Relaxed structures from a DFT study of Si2Cl6 adsorbed on hydroxylated monoclinic HfO2(-111), with 2.3 terminal OH and 2.3 bridging OH per nm²

They can include metastable forms and reference structures, such as a clean host or a free molecule. Learned potentials proposed many of the starting structures, and made any amorphous part.

A slab (Cl6H12Hf36O78Si2), relaxed in r2SCAN+rVV10 with the first 45 atoms held:
134
Lattice="11.8704 0 0 -4.9449 11.0328 0 0 0 32" pbc="T T F"
H 5.751 0.775 5.004
H 0.148 4.439 5
H 6.411 8.122 5.001
O 6.536 0.742 5.556
O 0.933 4.409 5.553
O 7.196 8.091 5.554
H 7.313 2.317 5.789
H 1.708 5.995 5.787
H -3.897 9.674 5.787
O 7.827 3.063 6.194
O 2.221 6.74 6.193
O -3.384 10.418 6.194
O 10.59 0.437 6.717
O 4.985 4.115 6.717
O -0.62 7.793 6.717
O 4.18 0.523 6.891
O -1.425 4.201 6.891
O 4.84 7.878 6.891
O 1.743 1.992 7.309
Hf 9.5 2.307 7.263
O 8.008 5.67 7.308
Hf 3.895 5.984 7.263
O 2.403 9.348 7.307
Hf -1.71 9.662 7.263
Hf 6.26 0.164 7.485
O 8.253 0.694 7.528
Hf 3.756 2.563 7.468
Hf 0.655 3.841 7.484
O 2.648 4.372 7.528
Hf -1.849 6.241 7.467
Hf 6.92 7.519 7.484
O -2.957 8.05 7.527
Hf 4.416 9.918 7.467
Hf 0.508 0.409 7.787
Hf 6.774 4.087 7.787
Hf 1.168 7.764 7.787
O 5.817 2.115 8.188
O 0.213 5.793 8.187
O 6.478 9.47 8.187
O -0.555 2.245 8.378
O 5.71 5.923 8.378
O 0.104 9.6 8.378
O 8.502 3.201 8.729
O 2.897 6.879 8.728
O -2.708 10.556 8.728
O 3.703 2.777 9.428
O -1.903 6.456 9.438
O 4.372 10.14 9.424
O 6.603 0.145 9.789
O 1.012 3.826 9.779
O 7.292 7.514 9.797
O 6.478 3.994 9.935
O 0.857 7.661 9.944
O 0.208 0.289 9.957
Hf 5.493 1.98 10.288
Hf -0.119 5.66 10.304
Hf 6.157 9.327 10.29
Hf -0.257 2.28 10.544
Hf 6 5.974 10.536
O 4.874 7.764 10.542
O 4.219 0.419 10.611
O -1.389 4.085 10.569
Hf 0.376 9.643 10.589
O 9.646 1.667 10.721
Hf 8.516 3.494 10.745
O 4.034 5.371 10.699
Hf 2.899 7.18 10.74
O -1.593 9.038 10.686
Hf -2.695 10.851 10.773
Hf 8.354 0.117 10.965
Hf 2.755 3.81 10.968
Hf -2.82 7.468 11.008
O 1.795 1.799 11.35
O 2.408 9.163 11.339
O 8.04 5.475 11.369
O 7.234 1.96 11.479
O 1.631 5.633 11.493
O -3.978 9.294 11.562
O 4.561 3.02 11.827
O 5.125 10.21 11.843
O -1.055 6.638 11.882
O -0.224 2.673 12.542
O 6.061 6.387 12.568
O 0.318 9.892 12.64
O 8.807 3.518 12.9
O 3.229 7.191 12.889
O -2.325 10.874 12.967
O 8.043 0.025 13.06
O 2.441 3.699 13.056
O -3.092 7.401 13.111
O 0.156 0.149 13.484
Hf 1.484 1.698 13.488
Hf 7.763 5.376 13.48
Hf 2.12 9.045 13.462
O 5.626 1.459 13.757
Hf 7.617 1.951 13.801
Hf 4.502 3.267 13.776
O -0.002 5.085 13.803
Hf 1.997 5.617 13.797
Hf -3.657 9.347 13.78
Hf 5.131 10.596 13.779
Hf -1.087 6.823 13.907
O 0.912 7.452 13.919
Hf -1.249 3.457 14.032
O 6.525 3.827 13.972
Hf 4.981 7.181 14.032
O 6.312 8.797 14.031
Hf -0.551 10.966 14.192
O 9.703 1.565 14.378
O 4.083 5.29 14.408
O 3.294 1.769 14.523
O -2.36 5.27 14.542
O 3.916 9.011 14.52
O -1.571 9.062 14.707
O 1.259 10.106 14.998
O 0.423 2.689 15.072
O 6.573 6.265 15.163
H 0.949 3.416 15.502
O -3.35 7.97 15.635
H 1.728 10.744 15.57
O 1.744 4.969 15.703
H 6.273 5.501 15.669
O 7.368 1.505 15.75
Cl -3.704 10.71 16.009
H 7.804 7.522 16.105
H 8.133 1.504 16.33
H 2.502 4.944 16.29
Si -2.061 8.855 16.359
Cl -0.654 7.156 16.586
Cl -0.73 10.69 16.882
Si -2.736 8.751 18.621
Cl 7.669 7.282 18.706
Cl -3.548 10.447 19.413
Cl -1.217 8.189 19.865

A slab (Cl6H12Hf36O78Si2), relaxed in r2SCAN+rVV10 with the first 45 atoms held:
134
Lattice="11.8704 0 0 -4.9449 11.0328 0 0 0 32" pbc="T T F"
H 5.751 0.775 5.004
H 0.148 4.439 5
H 6.411 8.122 5.001
O 6.536 0.742 5.556
O 0.933 4.409 5.553
O 7.196 8.091 5.554
H 7.313 2.317 5.789
H 1.708 5.995 5.787
H -3.897 9.674 5.787
O 7.827 3.063 6.194
O 2.221 6.74 6.193
O -3.384 10.418 6.194
O 10.59 0.437 6.717
O 4.985 4.115 6.717
O -0.62 7.793 6.717
O 4.18 0.523 6.891
O -1.425 4.201 6.891
O 4.84 7.878 6.891
O 1.743 1.992 7.309
Hf 9.5 2.307 7.263
O 8.008 5.67 7.308
Hf 3.895 5.984 7.263
O 2.403 9.348 7.307
Hf -1.71 9.662 7.263
Hf 6.26 0.164 7.485
O 8.253 0.694 7.528
Hf 3.756 2.563 7.468
Hf 0.655 3.841 7.484
O 2.648 4.372 7.528
Hf -1.849 6.241 7.467
Hf 6.92 7.519 7.484
O -2.957 8.05 7.527
Hf 4.416 9.918 7.467
Hf 0.508 0.409 7.787
Hf 6.774 4.087 7.787
Hf 1.168 7.764 7.787
O 5.817 2.115 8.188
O 0.213 5.793 8.187
O 6.478 9.47 8.187
O -0.555 2.245 8.378
O 5.71 5.923 8.378
O 0.104 9.6 8.378
O 8.502 3.201 8.729
O 2.897 6.879 8.728
O -2.708 10.556 8.728
O 3.702 2.774 9.427
O -1.903 6.466 9.442
O 4.375 10.142 9.423
O 6.601 0.143 9.788
O 1.012 3.828 9.778
O 7.296 7.519 9.801
O 6.48 3.995 9.938
O 0.855 7.659 9.944
O 0.21 0.287 9.959
Hf 5.492 1.98 10.288
Hf -0.12 5.661 10.299
Hf 6.157 9.326 10.29
Hf -0.256 2.28 10.547
Hf 5.999 5.975 10.533
O 4.873 7.764 10.528
O 4.219 0.416 10.614
O -1.387 4.087 10.562
Hf 0.374 9.639 10.587
O 9.65 1.666 10.722
Hf 8.519 3.496 10.746
O 4.033 5.37 10.698
Hf 2.901 7.179 10.74
O -1.598 9.036 10.687
Hf -2.695 10.852 10.774
Hf 8.356 0.115 10.96
Hf 2.755 3.809 10.967
Hf -2.826 7.469 11.026
O 2.407 9.164 11.334
O 1.796 1.799 11.35
O 8.045 5.483 11.368
O 7.239 1.957 11.472
O 1.628 5.635 11.495
O -3.981 9.293 11.577
O 4.551 3.014 11.822
O 5.123 10.2 11.845
O -1.06 6.638 11.886
O -0.218 2.684 12.542
O 6.055 6.397 12.556
O 0.308 9.863 12.641
O 8.829 3.508 12.892
O 3.233 7.197 12.887
O -2.319 10.877 12.968
O 8.044 0.019 13.055
O 2.44 3.701 13.056
O -3.084 7.429 13.163
O 0.154 0.161 13.464
Hf 1.491 1.71 13.495
Hf 7.752 5.362 13.48
Hf 2.133 9.038 13.457
O 5.629 1.445 13.736
Hf 7.621 1.948 13.785
Hf 4.509 3.273 13.772
O 0.004 5.09 13.807
Hf 2.011 5.621 13.794
Hf -3.658 9.382 13.786
Hf 5.13 10.601 13.779
O 6.524 3.804 13.887
Hf -1.069 6.819 13.897
O 0.916 7.452 13.947
Hf -1.248 3.461 14.031
Hf 5.008 7.169 14.05
O 6.316 8.832 14.085
Hf -0.538 10.966 14.179
O 9.706 1.566 14.381
O 4.091 5.293 14.382
O 3.307 1.773 14.517
O -2.36 5.283 14.541
O 3.922 9.002 14.518
O -1.626 9.064 14.749
O 1.269 10.101 14.986
O 0.429 2.708 15.072
O 6.64 6.249 15.086
H 0.955 3.436 15.5
H 1.74 10.751 15.546
H 7.289 6.789 15.568
O 7.356 1.49 15.73
O 1.76 4.983 15.703
O -3.516 8.132 15.842
Cl -3.678 10.871 16.008
H 8.111 1.512 16.324
H 2.525 4.949 16.283
Si -2.056 8.943 16.411
H 7.633 8.357 16.453
Cl -0.775 7.188 16.643
Cl -0.673 10.726 16.857
Cl 7.129 8.315 18.702
Si -2.794 9.072 18.677
Cl -2.915 10.936 19.491
Cl -1.69 7.926 19.955

A slab (Cl6H12Hf36O78Si2), relaxed in r2SCAN+rVV10 with the first 45 atoms held:
134
Lattice="11.8704 0 0 -4.9449 11.0328 0 0 0 32" pbc="T T F"
H 5.751 0.775 5.004
H 0.148 4.439 5
H 6.411 8.122 5.001
O 6.536 0.742 5.556
O 0.933 4.409 5.553
O 7.196 8.091 5.554
H 7.313 2.317 5.789
H 1.708 5.995 5.787
H -3.897 9.674 5.787
O 7.827 3.063 6.194
O 2.221 6.74 6.193
O -3.384 10.418 6.194
O 10.59 0.437 6.717
O 4.985 4.115 6.717
O -0.62 7.793 6.717
O 4.18 0.523 6.891
O -1.425 4.201 6.891
O 4.84 7.878 6.891
O 1.743 1.992 7.309
Hf 9.5 2.307 7.263
O 8.008 5.67 7.308
Hf 3.895 5.984 7.263
O 2.403 9.348 7.307
Hf -1.71 9.662 7.263
Hf 6.26 0.164 7.485
O 8.253 0.694 7.528
Hf 3.756 2.563 7.468
Hf 0.655 3.841 7.484
O 2.648 4.372 7.528
Hf -1.849 6.241 7.467
Hf 6.92 7.519 7.484
O -2.957 8.05 7.527
Hf 4.416 9.918 7.467
Hf 0.508 0.409 7.787
Hf 6.774 4.087 7.787
Hf 1.168 7.764 7.787
O 5.817 2.115 8.188
O 0.213 5.793 8.187
O 6.478 9.47 8.187
O -0.555 2.245 8.378
O 5.71 5.923 8.378
O 0.104 9.6 8.378
O 8.502 3.201 8.729
O 2.897 6.879 8.728
O -2.708 10.556 8.728
O 3.699 2.753 9.43
O -1.91 6.451 9.433
O 4.361 10.127 9.433
O 6.605 0.142 9.801
O 1.013 3.813 9.774
O 7.277 7.512 9.798
O 0.208 0.294 9.943
O 6.477 3.985 9.938
O 0.858 7.66 9.942
Hf 5.498 1.973 10.294
Hf -0.11 5.646 10.278
Hf 6.143 9.339 10.302
Hf -0.265 2.271 10.539
Hf 5.996 5.962 10.543
O 4.226 0.41 10.643
O -1.382 4.086 10.584
O 4.881 7.766 10.602
Hf 0.382 9.637 10.605
O 9.634 1.676 10.688
Hf 8.516 3.492 10.746
O 4.026 5.363 10.669
Hf 2.897 7.175 10.743
O -1.595 9.028 10.679
Hf -2.687 10.84 10.759
Hf 8.363 0.117 10.99
Hf 2.761 3.805 10.963
Hf -2.851 7.472 10.992
O 1.792 1.774 11.358
O 8.042 5.478 11.361
O 2.418 9.155 11.351
O 7.24 1.955 11.494
O 1.624 5.63 11.476
O -3.978 9.318 11.533
O 4.565 3.021 11.827
O -1.06 6.65 11.834
O 5.182 10.307 11.86
O -0.254 2.589 12.548
O 6.015 6.26 12.585
O 0.31 9.831 12.654
O 8.82 3.526 12.908
O 3.204 7.158 12.89
O 2.436 3.697 13.037
O -2.347 10.832 13.02
O -3.131 7.376 13.112
O 3.088 11.028 13.082
Hf 1.486 1.697 13.482
Hf 7.756 5.353 13.492
Hf 2.098 9.015 13.475
O 0.004 5.033 13.734
O 0.195 0.14 13.796
O 5.61 1.428 13.771
Hf 7.611 1.933 13.816
Hf 4.507 3.266 13.782
Hf 2.003 5.591 13.804
Hf -1.071 6.781 13.787
O 6.281 8.761 13.843
Hf -3.661 9.337 13.79
Hf 5.12 10.567 13.84
Hf -1.253 3.429 14.034
O 6.53 3.788 13.955
Hf 4.987 7.152 14.034
O 0.903 7.403 14.007
Hf -0.556 10.96 14.235
O 9.684 1.571 14.376
O 4.067 5.266 14.421
O 3.268 1.783 14.495
O 3.903 8.955 14.497
O -2.337 5.303 14.58
O -1.555 8.763 14.608
O 1.242 10.063 15.024
O 0.432 2.684 15.074
O 6.681 6.34 15.081
H 0.95 3.422 15.497
H -1.531 8.914 15.572
H 1.694 10.706 15.606
O 1.706 4.967 15.716
O 7.375 1.453 15.754
O -3.749 9.59 15.807
H 7.108 6.548 15.921
H 8.15 1.443 16.323
H 2.468 4.93 16.299
Cl -0.979 10.85 16.676
Cl 5.362 10.222 16.78
Si -4.435 10.107 17.132
Cl 8.616 6.837 17.773
Cl 0.971 0.91 17.858
Si 7.809 8.468 18.762
Cl 6.084 7.848 19.653
Cl -2.733 9.059 20.174

A slab (Cl6H12Hf36O78Si2), relaxed in r2SCAN+rVV10 with the first 45 atoms held:
134
Lattice="11.8704 0 0 -4.9449 11.0328 0 0 0 32" pbc="T T F"
H 5.751 0.775 5.004
H 0.148 4.439 5
H 6.411 8.122 5.001
O 6.536 0.742 5.556
O 0.933 4.409 5.553
O 7.196 8.091 5.554
H 7.313 2.317 5.789
H 1.708 5.995 5.787
H -3.897 9.674 5.787
O 7.827 3.063 6.194
O 2.221 6.74 6.193
O -3.384 10.418 6.194
O 10.59 0.437 6.717
O 4.985 4.115 6.717
O -0.62 7.793 6.717
O 4.18 0.523 6.891
O -1.425 4.201 6.891
O 4.84 7.878 6.891
O 1.743 1.992 7.309
Hf 9.5 2.307 7.263
O 8.008 5.67 7.308
Hf 3.895 5.984 7.263
O 2.403 9.348 7.307
Hf -1.71 9.662 7.263
Hf 6.26 0.164 7.485
O 8.253 0.694 7.528
Hf 3.756 2.563 7.468
Hf 0.655 3.841 7.484
O 2.648 4.372 7.528
Hf -1.849 6.241 7.467
Hf 6.92 7.519 7.484
O -2.957 8.05 7.527
Hf 4.416 9.918 7.467
Hf 0.508 0.409 7.787
Hf 6.774 4.087 7.787
Hf 1.168 7.764 7.787
O 5.817 2.115 8.188
O 0.213 5.793 8.187
O 6.478 9.47 8.187
O -0.555 2.245 8.378
O 5.71 5.923 8.378
O 0.104 9.6 8.378
O 8.502 3.201 8.729
O 2.897 6.879 8.728
O -2.708 10.556 8.728
O 3.705 2.778 9.428
O -1.913 6.436 9.441
O 4.364 10.111 9.429
O 6.614 0.157 9.792
O 1.004 3.837 9.785
O 7.28 7.508 9.804
O 0.202 0.281 9.943
O 6.47 3.99 9.939
O 0.857 7.647 9.939
Hf 5.494 1.991 10.293
Hf -0.114 5.66 10.308
Hf 6.151 9.321 10.283
Hf 0.389 9.629 10.537
O 4.222 0.412 10.583
Hf -0.264 2.276 10.55
O -1.373 4.087 10.621
Hf 5.983 5.968 10.591
O 4.878 7.765 10.61
O 9.632 1.68 10.684
Hf 8.523 3.504 10.748
O 4.018 5.363 10.695
O -1.597 9.027 10.673
Hf -2.689 10.855 10.734
Hf 2.903 7.168 10.764
Hf 8.36 0.122 10.97
Hf 2.747 3.8 10.98
Hf -2.831 7.446 11.002
O 1.773 1.796 11.302
O 2.425 9.144 11.332
O 8.018 5.471 11.361
O 7.255 1.993 11.492
O 1.621 5.63 11.527
O -3.979 9.283 11.559
O 4.529 2.993 11.829
O 5.218 10.317 11.834
O -1.062 6.667 11.872
O -0.283 2.491 12.585
O 6.001 6.273 12.643
O 0.365 9.887 12.554
O -2.387 10.893 12.868
O 7.995 0.004 13.017
O 8.852 3.612 12.984
O 3.188 7.22 12.954
O 2.364 3.627 13.052
O -3.17 7.296 13.139
Hf 1.501 1.674 13.469
Hf 7.661 5.37 13.482
Hf 2.12 9.053 13.48
O 5.618 1.375 13.682
Hf -3.613 9.306 13.698
Hf 7.598 1.923 13.787
Hf 4.484 3.201 13.79
O -0.119 5.064 13.824
Hf 1.982 5.576 13.828
Hf 5.171 10.58 13.778
O 0.27 0.073 13.941
Hf -1.086 6.926 13.874
O 6.505 3.755 13.966
O 0.883 7.446 13.95
O 6.312 8.732 14.008
Hf -0.585 10.854 14.017
Hf -1.226 3.376 14.109
O 4.053 5.163 14.193
Hf 4.889 7.193 14.214
O 9.661 1.498 14.33
O -1.597 8.967 14.353
O 3.912 9.132 14.45
O 3.286 1.639 14.551
O 9.373 5.399 14.885
O 0.514 2.619 15.054
O 1.054 10.061 15.08
O 6.644 6.277 15.186
H 1.012 3.367 15.502
H 1.579 10.791 15.502
O 7.287 1.327 15.693
O 1.708 4.838 15.682
O -3.577 9.192 15.939
H 8.011 1.348 16.325
H 2.396 5.028 16.33
H -2.726 8.881 16.281
Cl 3.753 7.06 16.414
H 7.592 8.878 16.538
Cl -0.968 6.928 16.603
Cl 10.001 3.406 16.704
Si 9.335 5.447 16.678
Si 7.051 5.911 16.713
Cl 6.009 4.296 17.402
Cl 6.686 7.512 17.975
Cl -2.451 5.476 18.85

A slab (Cl6H12Hf36O78Si2), relaxed in r2SCAN+rVV10 with the first 45 atoms held:
134
Lattice="11.8704 0 0 -4.9449 11.0328 0 0 0 32" pbc="T T F"
H 5.751 0.775 5.004
H 0.148 4.439 5
H 6.411 8.122 5.001
O 6.536 0.742 5.556
O 0.933 4.409 5.553
O 7.196 8.091 5.554
H 7.313 2.317 5.789
H 1.708 5.995 5.787
H -3.897 9.674 5.787
O 7.827 3.063 6.194
O 2.221 6.74 6.193
O -3.384 10.418 6.194
O 10.59 0.437 6.717
O 4.985 4.115 6.717
O -0.62 7.793 6.717
O 4.18 0.523 6.891
O -1.425 4.201 6.891
O 4.84 7.878 6.891
O 1.743 1.992 7.309
Hf 9.5 2.307 7.263
O 8.008 5.67 7.308
Hf 3.895 5.984 7.263
O 2.403 9.348 7.307
Hf -1.71 9.662 7.263
Hf 6.26 0.164 7.485
O 8.253 0.694 7.528
Hf 3.756 2.563 7.468
Hf 0.655 3.841 7.484
O 2.648 4.372 7.528
Hf -1.849 6.241 7.467
Hf 6.92 7.519 7.484
O -2.957 8.05 7.527
Hf 4.416 9.918 7.467
Hf 0.508 0.409 7.787
Hf 6.774 4.087 7.787
Hf 1.168 7.764 7.787
O 5.817 2.115 8.188
O 0.213 5.793 8.187
O 6.478 9.47 8.187
O -0.555 2.245 8.378
O 5.71 5.923 8.378
O 0.104 9.6 8.378
O 8.502 3.201 8.729
O 2.897 6.879 8.728
O -2.708 10.556 8.728
O 3.703 2.757 9.43
O -1.907 6.452 9.434
O 4.355 10.128 9.44
O 6.616 0.142 9.805
O 1.01 3.819 9.776
O 7.277 7.516 9.808
O 0.21 0.296 9.944
O 6.477 3.982 9.943
O 0.859 7.661 9.94
Hf 5.508 1.974 10.293
Hf -0.116 5.651 10.295
Hf 6.12 9.35 10.322
Hf -0.267 2.275 10.538
Hf 5.999 5.969 10.544
O 4.229 0.416 10.621
O -1.387 4.088 10.582
O 4.874 7.765 10.6
Hf 0.389 9.637 10.576
O 9.633 1.677 10.689
Hf 8.514 3.49 10.748
O 4.025 5.363 10.67
Hf 2.896 7.173 10.748
O -1.593 9.033 10.674
Hf -2.681 10.858 10.741
Hf 8.389 0.104 11.027
Hf 2.76 3.805 10.96
Hf -2.826 7.455 10.991
O 1.786 1.789 11.349
O 8.039 5.483 11.359
O 2.401 9.153 11.368
O 7.241 1.941 11.513
O 1.624 5.626 11.482
O -3.972 9.314 11.525
O 4.56 3.017 11.831
O -1.061 6.643 11.86
O 5.184 10.307 11.897
O -0.255 2.6 12.549
O 6.011 6.264 12.585
O 0.287 9.85 12.633
O 8.798 3.529 12.888
O 3.204 7.157 12.887
O -2.348 10.858 12.948
O 2.432 3.695 13.045
O -3.113 7.38 13.13
O 3.076 11.009 13.125
Hf 1.471 1.712 13.481
Hf 7.74 5.344 13.488
Hf 2.105 9.021 13.489
O 5.596 1.421 13.746
Hf -3.695 9.345 13.654
O 0.226 0.132 13.825
Hf 7.607 1.935 13.801
Hf 4.493 3.265 13.783
O -0.01 5.061 13.754
Hf 1.993 5.604 13.794
O 6.274 8.759 13.823
Hf -1.085 6.793 13.868
Hf -1.27 3.444 14.032
O 6.516 3.776 13.975
Hf 4.982 7.155 14.045
O 0.891 7.434 13.953
Hf 5.109 10.578 13.989
Hf -0.562 10.943 14.124
O 9.657 1.613 14.348
O 4.062 5.261 14.411
O 3.263 1.753 14.514
O 3.876 8.921 14.516
O 9.503 5.268 14.55
O -1.677 8.948 14.718
O 0.427 2.702 15.07
O 6.678 6.34 15.081
O 1.139 10.063 15.056
H 0.937 3.442 15.496
H 1.651 10.77 15.526
O 7.344 1.341 15.721
O 1.709 4.994 15.708
O -3.721 9.212 15.82
H 7.016 6.475 15.973
H 8.121 1.249 16.283
H 2.464 4.979 16.301
H 7.346 9.552 16.311
Si -2.124 8.936 16.378
Cl 5.569 10.487 16.498
Cl -0.879 7.09 16.572
Cl -1.197 10.829 16.804
Cl 7.726 6.852 18.399
Si -2.877 8.491 18.571
Cl -3.984 10.036 19.313
Cl -1.423 8.034 19.921
